Relaxed crystal structures

TiNbSbO6 (Cc), relaxed in r2SCAN:
{"group": "Cc", "cell": {"a": 16.561, "b": 4.866, "c": 5.526, "beta": 91.73}, "sites": [["Sb", "4a", 0, 0.1978, 0.25], ["Ti", "4a", 0.169, 0.268, 0.6695], ["Nb", "4a", 0.8212, 0.2594, 0.8123], ["O", "4a", 0.0678, 0.0843, 0.5854], ["O", "4a", 0.9306, 0.0814, 0.9154], ["O", "4a", 0.1392, 0.4621, 0.9214], ["O", "4a", 0.8642, 0.4554, 0.5648], ["O", "4a", 0.2196, 0.0552, 0.3384], ["O", "4a", 0.781, 0.0637, 0.1467]]}
